Relaxed surfaces of Sn3Se (Pmm2)

Miller indices refer to the conventional cell with roughly a = 4.3 Å, b = 6.0 Å, c = 4.4 Å. A slab's termination, or an adsorbate's site, needn't be the most stable one. Unless it was free, the lattice is the bulk crystal's, which may come from another functional.

A (010) slab (2 Se and 6 Sn atoms), relaxed in RPBE with the first 4 atoms held:
8
Lattice="4.3658 0 0 0 4.4335 0 0 0 23.5093" pbc="T T F"
Sn 0 3.957 5.918
Se 2.183 2.143 6.115
Sn 2.183 2.149 8.966
Sn 0 4.414 8.966
Se 2.183 2.153 12.044
Sn 0 4.014 12.123
Sn 2.183 2.095 14.857
Sn 0 4.314 15.347

A (010) slab (2 Se and 6 Sn atoms), relaxed in RPBE with the first 4 atoms held:
8
Lattice="4.3658 0 0 0 4.4335 0 0 0 23.5093" pbc="T T F"
Sn 0 4.319 5.754
Sn 2.183 2.095 6.158
Se 2.183 2.163 8.966
Sn 0 3.986 8.966
Sn 0 0.113 11.995
Sn 2.183 2.279 12.333
Se 2.183 2.252 15.147
Sn 0 4.077 15.068

A (010) slab with CO added as an adsorbate (1 C, 1 O, 4 Se and 12 Sn atoms), relaxed in RPBE with the first 8 atoms held:
18
Lattice="4.3658 4.4335 0 -4.3658 4.4335 0 0 0 23.5093" pbc="T T F"
Sn 0 4.319 5.754
Sn 0 8.753 5.754
Sn -2.183 6.528 6.158
Sn 2.183 6.528 6.158
Sn 0 3.986 8.966
Se -2.183 6.596 8.966
Se 2.183 6.596 8.966
Sn 0 8.419 8.966
Sn 0.096 4.449 12.042
Sn -2.041 2.102 12.096
Sn -4.223 4.321 12.059
Sn -2.131 6.611 12.716
Se -1.99 2.031 14.947
Sn -0.037 4.009 15.129
Sn 4.143 4.282 15.155
Se 2.182 2.267 15.502
C 0.109 5.235 19.498
O 0.135 6.306 19.885

A (010) slab with CO added as an adsorbate (1 C, 1 O, 4 Se and 12 Sn atoms), relaxed in RPBE with the first 8 atoms held:
18
Lattice="4.3658 4.4335 0 -4.3658 4.4335 0 0 0 23.5093" pbc="T T F"
Sn 0 3.957 5.918
Sn 0 8.39 5.918
Se -2.183 6.576 6.115
Se 2.183 6.576 6.115
Sn 0 4.414 8.966
Sn -2.183 6.582 8.966
Sn 2.183 6.582 8.966
Sn 0 8.848 8.966
Se 2.183 6.619 12.046
Sn -0.195 4.209 12.113
Se -2.183 6.276 12.051
Sn 0.196 8.644 12.113
Sn -2.183 6.42 14.835
Sn 2.183 6.517 14.84
Sn 0.07 4.245 15.303
Sn -0.07 8.679 15.303
C -2.196 3.491 19.629
O -2.208 4.492 20.176

A (010) slab with CO added as an adsorbate (1 C, 1 O, 4 Se and 12 Sn atoms), relaxed in RPBE with the first 8 atoms held:
18
Lattice="4.3658 4.4335 0 -4.3658 4.4335 0 0 0 23.5093" pbc="T T F"
Sn 0 3.957 5.918
Sn 0 8.39 5.918
Se -2.183 6.576 6.115
Se 2.183 6.576 6.115
Sn 0 4.414 8.966
Sn -2.183 6.582 8.966
Sn 2.183 6.582 8.966
Sn 0 8.848 8.966
Se 2.167 2.208 12.051
Sn -0.019 3.993 12.101
Se 2.346 6.41 12.051
Sn -0.2 8.645 12.12
Sn -2.182 6.538 14.849
Sn 2.233 6.46 14.842
Sn -0.021 4.315 15.28
Sn 0.079 8.679 15.321
C -1.9 6.03 19.621
O -1.521 5.282 20.393

A (010) slab (4 Se and 12 Sn atoms), relaxed in RPBE with the first 8 atoms held:
16
Lattice="4.3658 4.4335 0 -4.3658 4.4335 0 0 0 23.5093" pbc="T T F"
Sn 0 4.319 5.754
Sn 0 8.753 5.754
Sn -2.183 6.528 6.158
Sn 2.183 6.528 6.158
Sn 0 3.986 8.966
Se -2.183 6.596 8.966
Se 2.183 6.596 8.966
Sn 0 8.419 8.966
Sn 0.096 4.449 12.042
Sn -2.041 2.102 12.096
Sn -4.223 4.321 12.059
Sn -2.131 6.611 12.716
Se -1.99 2.031 14.947
Sn -0.037 4.009 15.129
Sn 4.143 4.282 15.155
Se 2.182 2.267 15.502

A (010) slab (4 Se and 12 Sn atoms), relaxed in RPBE with the first 8 atoms held:
16
Lattice="4.3658 4.4335 0 -4.3658 4.4335 0 0 0 23.5093" pbc="T T F"
Sn 0 3.957 5.918
Sn 0 8.39 5.918
Se -2.183 6.576 6.115
Se 2.183 6.576 6.115
Sn 0 4.414 8.966
Sn -2.183 6.582 8.966
Sn 2.183 6.582 8.966
Sn 0 8.848 8.966
Se 2.167 2.208 12.051
Sn -0.019 3.993 12.101
Se 2.346 6.41 12.051
Sn -0.2 8.645 12.12
Sn -2.182 6.538 14.849
Sn 2.233 6.46 14.842
Sn -0.021 4.315 15.28
Sn 0.079 8.679 15.321

A (010) slab with CO2H added as an adsorbate (1 C, 1 H, 2 O, 4 Se and 12 Sn atoms), relaxed in RPBE with the first 8 atoms held:
20
Lattice="4.3658 4.4335 0 -4.3658 4.4335 0 0 0 23.5093" pbc="T T F"
Sn 0 4.319 5.754
Sn 0 8.753 5.754
Sn -2.183 6.528 6.158
Sn 2.183 6.528 6.158
Sn 0 3.986 8.966
Se -2.183 6.596 8.966
Se 2.183 6.596 8.966
Sn 0 8.419 8.966
Sn -0.209 4.284 12.015
Sn -0.076 8.729 12.071
Sn 2.06 2.104 12.377
Sn 2.051 6.418 12.502
Sn 0.207 4.166 15.107
Se -2.244 6.564 15.171
Se 1.988 6.393 15.267
Sn -0.046 8.366 15.366
C -0.156 8.311 17.722
H -3.193 5.27 17.906
O -0.921 7.53 18.243
O -3.745 4.703 18.478
